Relaxed structures: P-6m2 MoC(10-10) on Ia-3 In2O3(110)

9 cells of MoC(10-10) on 1 of In2O3(110), with [1-210] along [1-1-1]; the film is strained by +0.7% and −2.0% in the plane and +0.4% along its normal. The learned potential PET-MAD placed the film on the substrate, for up to three pairs of terminations. DFT then relaxed up to 6 Å on each side of the interface, with the rest of the substrate held and the rest of the film rigid, and the same atoms of each slab alone.

The interface (45 C, 48 In, 45 Mo and 72 O atoms), relaxed in r2SCAN+rVV10:
210
Lattice="8.7904 0 0 -2.9301 8.2877 0 0 0 46.08" pbc="T T F"
O 0.902 1.306 6.723
O 0.32 7.02 6.715
O 5.418 1.057 6.823
In 4.798 3.086 6.939
O 3.664 4.838 6.893
In 7.545 1.299 7.023
O 6.845 3.385 6.969
In 1.691 5.518 6.989
O 5 7.516 7.013
In -1.684 7.495 7.161
In 4.213 0.156 8.34
O 0.865 4.147 8.304
O 3.604 2.319 8.46
In 1.469 2.082 8.638
O 6.551 5.867 8.592
In 4.423 6.233 8.58
O 2.29 6.598 8.735
In -1.246 4.022 8.887
O 2.134 0.012 8.99
O -0.659 1.901 9.021
In 1.678 5.042 10.224
O 5.002 0.757 10.28
O 3.889 4.952 10.299
O 5.015 7.529 10.284
In -1.663 6.976 10.45
In 4.196 2.835 10.487
O 1.969 2.919 10.614
O 6.278 3.258 10.552
O -0.416 5.165 10.601
In 7.112 1.171 10.711
O -0.69 8.175 11.914
O 1.973 6.181 11.977
In 4.199 6.355 11.996
In 4.395 0 12.237
O -0.429 2.224 12.173
In -1.465 4.144 12.237
O 6.29 6.064 12.301
In 1.661 1.933 12.478
O 3.887 2.107 12.497
O 6.55 0.113 12.56
In -1.269 7.113 13.791
O 6.29 3.129 13.868
O -0.429 5.049 13.932
O 3.887 5.387 13.872
In 7.522 1.314 14.031
In 1.661 5.458 14.031
O 1.973 3.35 14.131
O 0.853 0.757 14.195
O 0.853 7.533 14.191
In 4.199 3.247 14.272
O 3.783 8.286 15.502
In 7.129 4.283 15.585
O -2.24 6.439 15.566
O 3.62 1.735 15.762
In 1.465 2.072 15.826
In 4.395 6.216 15.826
O -0.69 2.408 15.889
O 5.007 4.146 16.149
O 2.24 5.992 16.085
In 1.661 8.149 16.066
In 7.522 0.897 17.379
O 0.957 0.794 17.52
O 2.077 3.387 17.456
O -0.853 4.899 17.46
In 4.199 2.83 17.62
In -1.662 6.974 17.62
O 0.429 7.383 17.72
O 5.431 1.015 17.784
O 4.903 7.044 17.78
In 1.269 5.319 17.861
O 5.17 4.031 19.091
O 7.833 2.037 19.155
In 1.269 2.211 19.174
In 4.395 0 19.414
In -1.465 4.144 19.414
O 2.501 6.368 19.351
O 3.36 1.92 19.478
O 0.69 4.257 19.738
In 4.592 6.077 19.655
O -1.973 6.25 19.674
O 0.957 1.243 21.049
In 4.592 2.969 20.968
O 0.429 7.272 21.045
O 5.431 0.905 21.109
In 7.522 1.314 21.209
In 1.661 5.458 21.209
O 4.903 7.494 21.308
O 6.713 3.389 21.368
O 3.783 4.901 21.372
In -1.661 7.391 21.449
O 3.622 2.27 22.739
O 0.835 4.136 22.714
In 4.188 0.145 22.765
In 1.452 2.049 23.009
O 6.54 5.899 22.979
In 4.395 6.226 23.006
O 2.252 6.586 23.03
In -1.295 3.993 23.237
O 8.074 1.788 23.25
O -0.865 8.278 23.281
In 1.636 5.038 24.526
O 3.893 4.925 24.624
O 4.944 0.809 24.789
In 4.184 2.863 24.765
O 6.24 3.246 24.834
In -1.644 6.992 24.806
O 4.999 7.409 24.88
In 7.069 1.083 25.001
O 2.048 2.892 24.968
O -0.496 5.153 25.013
O 2.222 0.046 26.036
O 2.067 6.35 26.028
O -0.471 2.161 26.194
In 4.112 6.105 26.432
In 7.328 3.968 26.523
In 1.27 8.121 26.593
In 1.446 1.872 26.733
O 6.504 6.003 27.13
O 6.503 0.368 27.223
O 4.034 3.494 27.15
C 6.796 0.598 28.527
C 3.934 3.403 28.483
C -2.001 6.148 28.491
C 1.014 3.386 28.647
C 6.831 3.418 28.619
C 3.918 6.152 28.643
C 0.963 0.633 28.694
C 3.919 0.648 28.652
C 0.955 6.161 28.732
Mo -0.492 2.029 29.321
Mo 5.372 2.015 29.326
Mo -0.459 4.78 29.347
Mo 2.434 4.783 29.34
Mo 5.375 4.782 29.347
Mo -0.489 7.538 29.345
Mo 5.377 7.557 29.344
Mo 2.433 2.013 29.376
Mo 2.432 7.521 29.38
C 2.445 0.637 31.031
C 5.376 0.645 31.011
C 8.293 0.641 30.998
C -0.489 3.398 31.006
C 2.453 3.407 31.01
C 5.371 3.396 30.99
C -0.499 6.166 31.006
C 2.443 6.161 31.021
C 5.372 6.164 31.003
Mo 0.974 2.021 31.843
Mo 3.909 2.019 31.85
Mo 6.84 2.022 31.844
Mo 0.974 4.781 31.841
Mo 3.912 4.782 31.848
Mo 6.832 4.782 31.847
Mo -1.957 7.547 31.842
Mo 0.976 7.542 31.85
Mo 3.906 7.547 31.852
C 0.975 0.638 33.524
C 3.905 0.638 33.524
C 6.835 0.638 33.524
C 0.975 3.401 33.524
C 3.905 3.401 33.524
C 6.835 3.401 33.524
C -1.955 6.164 33.524
C 0.975 6.164 33.524
C 3.905 6.164 33.524
Mo -0.489 2.021 34.365
Mo 2.441 2.021 34.365
Mo 5.371 2.021 34.365
Mo -0.489 4.783 34.365
Mo 2.441 4.783 34.365
Mo 5.371 4.783 34.365
Mo -0.489 7.546 34.365
Mo 2.441 7.546 34.365
Mo 5.371 7.546 34.365
C 2.441 0.636 36.048
C 5.372 0.636 36.048
C 8.302 0.636 36.048
C -0.489 3.398 36.048
C 2.441 3.398 36.048
C 5.372 3.398 36.048
C -0.489 6.161 36.048
C 2.441 6.161 36.048
C 5.372 6.161 36.048
Mo 0.976 2.02 36.894
Mo 3.906 2.02 36.894
Mo 6.836 2.02 36.894
Mo 0.976 4.783 36.894
Mo 3.906 4.783 36.894
Mo 6.836 4.783 36.894
Mo -1.955 7.545 36.894
Mo 0.976 7.545 36.894
Mo 3.906 7.545 36.894
C 0.971 0.637 38.614
C 3.901 0.637 38.614
C 6.832 0.637 38.614
C 0.971 3.4 38.614
C 3.901 3.4 38.614
C 6.832 3.4 38.614
C -1.959 6.163 38.614
C 0.971 6.163 38.614
C 3.901 6.163 38.614
Mo -0.494 2.021 39.331
Mo 2.437 2.021 39.331
Mo 5.367 2.021 39.331
Mo -0.494 4.783 39.331
Mo 2.437 4.783 39.331
Mo 5.367 4.783 39.331
Mo -0.494 7.546 39.331
Mo 2.437 7.546 39.331
Mo 5.367 7.546 39.331

The strained slab of P-6m2 MoC(10-10) alone (45 C and 45 Mo atoms), relaxed in r2SCAN+rVV10:
90
Lattice="8.7904 0 0 -2.9301 8.2877 0 0 0 24" pbc="T T F"
C 0.922 0.629 6.654
C 3.853 0.629 6.654
C 6.783 0.628 6.654
C 0.922 3.391 6.654
C 3.853 3.391 6.654
C 6.783 3.391 6.654
C -2.008 6.154 6.654
C 0.922 6.154 6.654
C 3.853 6.154 6.654
Mo -0.543 2.01 7.246
Mo 2.387 2.01 7.246
Mo 5.318 2.01 7.246
Mo -0.543 4.773 7.246
Mo 2.387 4.773 7.246
Mo 5.318 4.773 7.246
Mo -0.543 7.535 7.246
Mo 2.387 7.535 7.246
Mo 5.318 7.535 7.246
C 2.387 0.628 8.961
C 5.318 0.628 8.961
C 8.248 0.628 8.961
C -0.543 3.391 8.961
C 2.388 3.391 8.961
C 5.318 3.391 8.961
C -0.543 6.154 8.961
C 2.388 6.154 8.961
C 5.318 6.154 8.961
Mo 0.922 2.01 9.783
Mo 3.853 2.01 9.783
Mo 6.783 2.01 9.783
Mo 0.922 4.772 9.783
Mo 3.853 4.772 9.783
Mo 6.783 4.772 9.783
Mo -2.008 7.535 9.783
Mo 0.922 7.535 9.783
Mo 3.853 7.535 9.783
C 0.922 0.628 11.462
C 3.852 0.628 11.462
C 6.782 0.628 11.462
C 0.922 3.39 11.462
C 3.852 3.39 11.462
C 6.782 3.39 11.462
C -2.008 6.153 11.462
C 0.922 6.153 11.462
C 3.852 6.153 11.462
Mo -0.542 2.01 12.304
Mo 2.388 2.01 12.304
Mo 5.318 2.01 12.304
Mo -0.542 4.773 12.304
Mo 2.388 4.773 12.304
Mo 5.318 4.773 12.304
Mo -0.542 7.535 12.304
Mo 2.388 7.535 12.304
Mo 5.318 7.535 12.304
C 2.389 0.625 13.986
C 5.319 0.625 13.986
C 8.249 0.625 13.986
C -0.542 3.388 13.986
C 2.389 3.388 13.986
C 5.319 3.388 13.986
C -0.542 6.15 13.986
C 2.388 6.15 13.986
C 5.319 6.15 13.986
Mo 0.923 2.01 14.833
Mo 3.853 2.01 14.833
Mo 6.783 2.01 14.833
Mo 0.923 4.772 14.833
Mo 3.853 4.772 14.833
Mo 6.783 4.772 14.833
Mo -2.007 7.535 14.833
Mo 0.923 7.535 14.833
Mo 3.853 7.535 14.833
C 0.918 0.627 16.553
C 3.849 0.627 16.553
C 6.779 0.627 16.553
C 0.919 3.389 16.553
C 3.849 3.389 16.553
C 6.779 3.389 16.553
C -2.012 6.152 16.553
C 0.918 6.152 16.553
C 3.849 6.152 16.553
Mo -0.546 2.01 17.269
Mo 2.384 2.01 17.269
Mo 5.314 2.01 17.269
Mo -0.546 4.773 17.269
Mo 2.384 4.773 17.269
Mo 5.314 4.773 17.269
Mo -0.547 7.535 17.269
Mo 2.384 7.535 17.269
Mo 5.314 7.535 17.269

The interface (45 C, 48 In, 45 Mo and 72 O atoms), relaxed in r2SCAN+rVV10:
210
Lattice="8.7904 0 0 -2.9301 8.2877 0 0 0 46.08" pbc="T T F"
O 5.238 4.043 6.633
O 7.971 2.082 6.691
O 3.271 1.745 6.863
In 1.256 2.319 6.931
O 2.665 6.654 6.862
In 1.458 8.286 7.045
In -1.455 4.167 7.053
O 0.714 4.318 7.145
In 4.649 6.015 7.222
O -2.014 6.248 7.165
In 4.574 2.972 8.374
O 5.415 0.959 8.618
In 1.666 5.467 8.634
O 0.418 7.234 8.559
O 0.979 1.196 8.655
In 7.533 1.316 8.708
O 6.699 3.355 8.94
O 3.728 4.884 8.864
O 4.901 7.501 8.857
In -1.678 7.342 8.955
O 3.621 2.295 10.214
O 0.862 4.142 10.154
In 4.191 0.141 10.291
O 6.532 5.861 10.458
In 4.378 6.213 10.518
In 1.471 2.06 10.552
O 2.234 6.554 10.553
O 8.112 1.843 10.786
In -1.255 3.996 10.767
O -0.832 8.263 10.839
O 5.007 0.755 12.14
In 1.661 5.041 12.059
O 5.007 7.531 12.136
O 3.887 4.938 12.2
In 4.199 2.83 12.3
In -1.662 6.974 12.3
O 6.29 3.239 12.399
In 7.129 1.175 12.54
O 1.973 2.9 12.46
O -0.429 5.159 12.463
O 1.973 6.181 13.835
O -0.69 8.175 13.771
In 4.199 6.355 13.853
O -0.429 2.224 14.03
In 4.395 0 14.094
In -1.465 4.144 14.094
O 6.29 6.064 14.158
In 1.661 1.933 14.335
O 6.55 0.113 14.417
O 3.887 2.107 14.354
In -1.269 7.113 15.648
O 6.29 3.129 15.725
O 3.887 5.387 15.729
O -0.429 5.049 15.789
In 7.522 1.314 15.888
In 1.661 5.458 15.888
O 1.973 3.35 15.988
O 0.853 7.533 16.048
O 0.853 0.757 16.052
In 4.199 3.247 16.129
In 7.129 4.283 17.442
O -2.24 6.439 17.423
O 3.783 8.286 17.359
O 3.62 1.735 17.619
In 1.465 2.072 17.683
O -0.69 2.408 17.747
In 4.395 6.216 17.683
O 2.24 5.992 17.942
In 1.661 8.149 17.923
O 5.007 4.146 18.006
In 7.522 0.897 19.236
O 2.077 3.387 19.314
O -0.853 4.899 19.317
O 0.957 0.794 19.377
In 4.199 2.83 19.477
In -1.662 6.974 19.477
O 5.431 1.015 19.641
O 4.903 7.044 19.637
O 0.429 7.383 19.577
In 1.269 5.319 19.718
O 5.17 4.031 20.948
O 7.833 2.037 21.012
In 1.269 2.211 21.031
O 2.501 6.368 21.208
In 4.395 0 21.271
O 3.36 1.92 21.335
In -1.465 4.144 21.271
In 4.592 6.077 21.512
O -1.973 6.25 21.531
O 0.69 4.257 21.595
In 4.599 2.963 22.796
O 5.463 0.932 22.892
O 0.965 1.228 22.886
O 0.443 7.241 22.912
In 7.532 1.313 23.046
In 1.661 5.429 23.087
O 3.765 4.883 23.159
O 6.733 3.433 23.269
In -1.647 7.399 23.295
O 4.919 7.466 23.254
In 4.263 0.129 24.539
O 3.568 2.269 24.541
In 1.516 2.084 24.822
O 0.874 4.191 24.801
In 4.416 6.086 24.819
O 2.27 6.54 24.939
O -0.56 1.821 25.047
O 6.6 6 24.96
In -1.258 4.061 25.141
O 2.141 0.038 25.159
O 5.365 0.88 26.066
O 3.848 4.669 26.16
In 1.854 5.142 26.539
In 4.415 2.719 26.559
O 6.436 3.383 26.741
In -1.507 7.141 26.676
In 7.216 1.351 26.765
O 2.157 2.304 27.212
O -0.484 5.198 27.21
O 5.149 7.639 27.226
C 2.066 2.173 28.575
C -0.805 4.952 28.564
C 5.007 7.646 28.65
C 7.957 2.084 28.749
C 2.046 4.912 28.728
C -0.878 7.679 28.712
C 4.927 2.167 28.788
C 2.069 7.686 28.824
C 4.998 4.957 28.856
Mo 6.456 3.524 29.321
Mo 0.605 0.762 29.445
Mo 3.531 0.759 29.442
Mo 0.596 3.532 29.41
Mo 3.518 6.289 29.448
Mo 6.429 0.756 29.483
Mo 3.545 3.541 29.473
Mo 0.615 6.322 29.454
Mo 6.453 6.269 29.464
C 3.515 2.149 31.112
C 0.594 2.15 31.091
C 6.455 2.159 31.097
C 0.594 4.904 31.093
C 3.523 4.908 31.13
C 6.466 4.897 31.09
C -2.337 7.671 31.114
C 0.591 7.672 31.115
C 3.535 7.668 31.123
Mo 2.052 0.765 31.947
Mo 4.993 0.768 31.945
Mo 7.921 0.769 31.945
Mo -0.874 3.529 31.927
Mo 2.055 3.528 31.942
Mo 4.993 3.527 31.937
Mo -0.87 6.287 31.948
Mo 4.995 6.288 31.945
Mo 2.055 6.291 31.951
C 2.059 2.147 33.621
C 4.989 2.147 33.621
C 7.919 2.147 33.621
C -0.871 4.909 33.621
C 2.059 4.909 33.621
C 4.989 4.909 33.621
C -0.871 7.672 33.621
C 2.059 7.672 33.621
C 4.989 7.672 33.621
Mo 0.595 0.766 34.463
Mo 3.525 0.766 34.463
Mo 6.455 0.766 34.463
Mo 0.595 3.529 34.463
Mo 3.525 3.529 34.463
Mo 6.455 3.529 34.463
Mo 0.595 6.291 34.463
Mo 3.525 6.291 34.463
Mo 6.455 6.291 34.463
C 0.595 2.144 36.145
C 3.525 2.144 36.145
C 6.456 2.144 36.145
C 0.595 4.907 36.145
C 3.525 4.907 36.145
C 6.456 4.907 36.145
C -2.335 7.669 36.145
C 0.595 7.669 36.145
C 3.525 7.669 36.145
Mo 2.06 0.766 36.992
Mo 4.99 0.766 36.992
Mo 7.92 0.766 36.992
Mo -0.87 3.529 36.992
Mo 2.06 3.529 36.992
Mo 4.99 3.529 36.992
Mo -0.87 6.291 36.992
Mo 2.06 6.291 36.992
Mo 4.99 6.291 36.992
C 2.055 2.146 38.712
C 4.986 2.146 38.712
C 7.916 2.146 38.712
C -0.875 4.908 38.712
C 2.055 4.908 38.712
C 4.986 4.908 38.712
C -0.875 7.671 38.712
C 2.055 7.671 38.712
C 4.986 7.671 38.712
Mo 0.591 0.766 39.428
Mo 3.521 0.766 39.428
Mo 6.451 0.766 39.428
Mo 0.591 3.529 39.428
Mo 3.521 3.529 39.428
Mo 6.451 3.529 39.428
Mo 0.591 6.292 39.428
Mo 3.521 6.292 39.428
Mo 6.451 6.292 39.428
